Relaxed structures: LiInTe2

Hydrostatic pressure was applied to LiInTe2. The atoms and the lattice relaxed at each pressure.

LiInTe2 (P-3m1), relaxed in revTPSS (VASP):
{"group": "P-3m1", "cell": {"a": 4.217, "c": 6.934}, "sites": [["In", "1b", 0, 0, 0.5], ["Li", "1a", 0, 0, 0], ["Te", "2d", "1/3", "2/3", 0.2506]]}

LiInTe2 (P-3m1), relaxed in PBE0+SOC (our DFT code):
{"group": "P-3m1", "cell": {"a": 4.233, "c": 6.947}, "sites": [["In", "1b", 0, 0, 0.5], ["Li", "1a", 0, 0, 0], ["Te", "2d", "1/3", "2/3", 0.2544]]}

LiInTe2 (P-3m1), at 2 GPa, relaxed in HSE06 (our DFT code):
{"group": "P-3m1", "cell": {"a": 4.175, "c": 6.771}, "sites": [["In", "1b", 0, 0, 0.5], ["Li", "1a", 0, 0, 0], ["Te", "2d", "1/3", "2/3", 0.2478]]}

LiInTe2 (P-3m1), at 2 GPa, relaxed in PBEsol (GPAW):
{"group": "P-3m1", "cell": {"a": 4.148, "c": 6.676}, "sites": [["In", "1b", 0, 0, 0.5], ["Li", "1a", 0, 0, 0], ["Te", "2d", "1/3", "2/3", 0.2435]]}

LiInTe2 (P-3m1), at 2 GPa, relaxed in r2SCAN (our DFT code):
{"group": "P-3m1", "cell": {"a": 4.192, "c": 6.827}, "sites": [["In", "1b", 0, 0, 0.5], ["Li", "1a", 0, 0, 0], ["Te", "2d", "1/3", "2/3", 0.2487]]}

LiInTe2 (P-3m1), at 2 GPa, relaxed in LDA (our DFT code):
{"group": "P-3m1", "cell": {"a": 4.117, "c": 6.579}, "sites": [["In", "1b", 0, 0, 0.5], ["Li", "1a", 0, 0, 0], ["Te", "2d", "1/3", "2/3", 0.2405]]}

LiInTe2 (P-3m1), at 2 GPa, relaxed in revTPSS (VASP):
{"group": "P-3m1", "cell": {"a": 4.159, "c": 6.776}, "sites": [["In", "1b", 0, 0, 0.5], ["Li", "1a", 0, 0, 0], ["Te", "2d", "1/3", "2/3", 0.2448]]}

LiInTe2 (P-3m1), at 2 GPa, relaxed in PBE0+SOC (our DFT code):
{"group": "P-3m1", "cell": {"a": 4.176, "c": 6.777}, "sites": [["In", "1b", 0, 0, 0.5], ["Li", "1a", 0, 0, 0], ["Te", "2d", "1/3", "2/3", 0.2482]]}

LiInTe2 (P-3m1), at 4 GPa, relaxed in HSE06 (our DFT code):
{"group": "P-3m1", "cell": {"a": 4.129, "c": 6.644}, "sites": [["In", "1b", 0, 0, 0.5], ["Li", "1a", 0, 0, 0], ["Te", "2d", "1/3", "2/3", 0.2431]]}

LiInTe2 (P-3m1), at 4 GPa, relaxed in PBEsol (GPAW):
{"group": "P-3m1", "cell": {"a": 4.103, "c": 6.56}, "sites": [["In", "1b", 0, 0, 0.5], ["Li", "1a", 0, 0, 0], ["Te", "2d", "1/3", "2/3", 0.2391]]}

LiInTe2 (P-3m1), at 4 GPa, relaxed in r2SCAN (our DFT code):
{"group": "P-3m1", "cell": {"a": 4.144, "c": 6.698}, "sites": [["In", "1b", 0, 0, 0.5], ["Li", "1a", 0, 0, 0], ["Te", "2d", "1/3", "2/3", 0.2441]]}

LiInTe2 (P-3m1), at 4 GPa, relaxed in LDA (our DFT code):
{"group": "P-3m1", "cell": {"a": 4.074, "c": 6.474}, "sites": [["In", "1b", 0, 0, 0.5], ["Li", "1a", 0, 0, 0], ["Te", "2d", "1/3", "2/3", 0.2365]]}

LiInTe2 (P-3m1), at 4 GPa, relaxed in revTPSS (VASP):
{"group": "P-3m1", "cell": {"a": 4.111, "c": 6.657}, "sites": [["In", "1b", 0, 0, 0.5], ["Li", "1a", 0, 0, 0], ["Te", "2d", "1/3", "2/3", 0.2405]]}

LiInTe2 (P-3m1), at 4 GPa, relaxed in PBE0+SOC (our DFT code):
{"group": "P-3m1", "cell": {"a": 4.13, "c": 6.652}, "sites": [["In", "1b", 0, 0, 0.5], ["Li", "1a", 0, 0, 0], ["Te", "2d", "1/3", "2/3", 0.2435]]}

LiInTe2 (P-3m1), at 6 GPa, relaxed in HSE06 (our DFT code):
{"group": "P-3m1", "cell": {"a": 4.088, "c": 6.546}, "sites": [["In", "1b", 0, 0, 0.5], ["Li", "1a", 0, 0, 0], ["Te", "2d", "1/3", "2/3", 0.2394]]}

LiInTe2 (P-3m1), at 6 GPa, relaxed in PBEsol (GPAW):
{"group": "P-3m1", "cell": {"a": 4.064, "c": 6.469}, "sites": [["In", "1b", 0, 0, 0.5], ["Li", "1a", 0, 0, 0], ["Te", "2d", "1/3", "2/3", 0.2358]]}

LiInTe2 (P-3m1), at 6 GPa, relaxed in r2SCAN (our DFT code):
{"group": "P-3m1", "cell": {"a": 4.104, "c": 6.597}, "sites": [["In", "1b", 0, 0, 0.5], ["Li", "1a", 0, 0, 0], ["Te", "2d", "1/3", "2/3", 0.2405]]}

LiInTe2 (P-3m1), at 6 GPa, relaxed in LDA (our DFT code):
{"group": "P-3m1", "cell": {"a": 4.037, "c": 6.391}, "sites": [["In", "1b", 0, 0, 0.5], ["Li", "1a", 0, 0, 0], ["Te", "2d", "1/3", "2/3", 0.2334]]}

LiInTe2 (P-3m1), at 6 GPa, relaxed in revTPSS (VASP):
{"group": "P-3m1", "cell": {"a": 4.069, "c": 6.565}, "sites": [["In", "1b", 0, 0, 0.5], ["Li", "1a", 0, 0, 0], ["Te", "2d", "1/3", "2/3", 0.2371]]}

LiInTe2 (P-3m1), at 6 GPa, relaxed in PBE0+SOC (our DFT code):
{"group": "P-3m1", "cell": {"a": 4.089, "c": 6.554}, "sites": [["In", "1b", 0, 0, 0.5], ["Li", "1a", 0, 0, 0], ["Te", "2d", "1/3", "2/3", 0.2399]]}
